Relaxed surfaces of BiCdIO2 (Cmcm)

Miller indices refer to the conventional cell with roughly a = 5.7 Å, b = 13.3 Å, c = 5.6 Å. A slab's termination, or an adsorbate's site, needn't be the most stable one. Unless it was free, the lattice is the bulk crystal's, which may come from another functional.

A (010) slab (4 Bi, 4 Cd, 4 I and 8 O atoms), relaxed in r2SCAN with the first 13 atoms held:
20
Lattice="5.5497 0 0 0 5.7867 0 0 0 27.2631" pbc="T T F"
I 4.162 0 6.062
Bi 4.162 2.893 7.966
Cd 1.387 0 8.108
O 0 1.539 9.072
O 2.775 1.539 9.072
O 0 4.248 9.072
O 2.775 4.248 9.072
Cd 4.162 0 10.025
Bi 1.387 2.893 10.183
I 1.387 0 12.164
I 4.162 2.893 12.599
Bi 4.162 0 14.58
Cd 1.387 2.893 14.738
O 2.781 1.346 15.695
O 5.544 1.346 15.695
O 2.781 4.44 15.695
O 5.544 4.44 15.695
Cd 4.162 2.893 16.655
Bi 1.387 0 16.801
I 1.387 2.893 18.699

A (010) slab with H added as an adsorbate (4 Bi, 4 Cd, 1 H, 4 I and 8 O atoms), relaxed in r2SCAN with the first 13 atoms held:
21
Lattice="5.5497 0 0 0 5.7867 0 0 0 27.2631" pbc="T T F"
I 4.162 0 6.062
Bi 4.162 2.893 7.966
Cd 1.387 0 8.108
O 0 1.539 9.072
O 2.775 1.539 9.072
O 0 4.248 9.072
O 2.775 4.248 9.072
Cd 4.162 0 10.025
Bi 1.387 2.893 10.183
I 1.387 0 12.164
I 4.162 2.893 12.599
Bi 4.162 0 14.58
Cd 1.387 2.893 14.738
O 0.294 4.678 15.408
O 5.452 1.471 15.695
O 2.673 1.379 15.803
O 2.968 4.433 15.994
H 4.879 2.093 16.164
Bi 1.452 5.721 16.832
Cd 3.167 2.896 17.695
I 0.344 2.897 18.831

A (010) slab with H added as an adsorbate (4 Bi, 4 Cd, 1 H, 4 I and 8 O atoms, net moment 0.3 μB), relaxed in r2SCAN with the first 13 atoms held:
21
Lattice="5.5497 0 0 0 5.7867 0 0 0 27.2631" pbc="T T F"
I 4.162 0 6.062
Bi 4.162 2.893 7.966
Cd 1.387 0 8.108
O 0 1.539 9.072
O 2.775 1.539 9.072
O 0 4.248 9.072
O 2.775 4.248 9.072
Cd 4.162 0 10.025
Bi 1.387 2.893 10.183
I 1.387 0 12.164
I 4.162 2.893 12.599
Bi 4.162 0 14.58
Cd 1.387 2.893 14.738
O 0.008 1.349 15.691
O 2.778 1.352 15.7
O 0.008 4.439 15.691
O 2.778 4.436 15.7
Bi 1.385 0.001 16.764
Cd 4.133 2.894 16.764
H 5.204 2.892 18.326
I 1.734 2.888 18.881

A (010) slab (4 Bi, 4 Cd, 4 I and 8 O atoms), relaxed in r2SCAN with the first 13 atoms held:
20
Lattice="5.5497 0 0 0 5.7867 0 0 0 27.2631" pbc="T T F"
I 4.162 0 6.062
Bi 4.162 2.893 7.966
Cd 1.387 0 8.108
O 0 1.539 9.072
O 2.775 1.539 9.072
O 0 4.248 9.072
O 2.775 4.248 9.072
Cd 4.162 0 10.025
Bi 1.387 2.893 10.183
I 1.387 0 12.164
I 4.162 2.893 12.599
Bi 4.162 0 14.58
Cd 1.387 2.893 14.738
O 0.032 1.329 15.631
O 0.033 4.459 15.63
O 2.779 1.357 15.757
O 2.78 4.43 15.757
Cd 4.184 2.894 16.677
Bi 1.361 0 16.791
I 0.047 2.895 19.016

A (010) slab (4 Bi, 4 Cd, 4 I and 8 O atoms), relaxed in HSE06+D4 with the first 13 atoms held:
20
Lattice="5.5497 0 0 0 5.7867 0 0 0 27.2631" pbc="T T F"
I 4.162 0 6.062
Bi 4.162 2.893 7.966
Cd 1.387 0 8.108
O 0 1.539 9.072
O 2.775 1.539 9.072
O 0 4.248 9.072
O 2.775 4.248 9.072
Cd 4.162 0 10.025
Bi 1.387 2.893 10.183
I 1.387 0 12.164
I 4.162 2.893 12.599
Bi 4.162 0 14.58
Cd 1.387 2.893 14.738
O 0.038 1.319 15.603
O 0.037 4.467 15.602
O 2.783 1.35 15.745
O 2.783 4.436 15.743
Cd 4.179 2.895 16.638
Bi 1.361 0 16.754
I 0.142 2.9 18.91

A (010) slab with H added as an adsorbate (4 Bi, 4 Cd, 1 H, 4 I and 8 O atoms), relaxed in HSE06+D4 with the first 13 atoms held:
21
Lattice="5.5497 0 0 0 5.7867 0 0 0 27.2631" pbc="T T F"
I 4.162 0 6.062
Bi 4.162 2.893 7.966
Cd 1.387 0 8.108
O 0 1.539 9.072
O 2.775 1.539 9.072
O 0 4.248 9.072
O 2.775 4.248 9.072
Cd 4.162 0 10.025
Bi 1.387 2.893 10.183
I 1.387 0 12.164
I 4.162 2.893 12.599
Bi 4.162 0 14.58
Cd 1.387 2.893 14.738
O 0.301 4.69 15.387
O 5.448 1.473 15.656
O 2.676 1.384 15.781
O 2.973 4.46 15.979
H 4.87 2.092 16.113
Bi 1.453 5.735 16.794
Cd 3.176 2.924 17.657
I 0.343 2.913 18.73
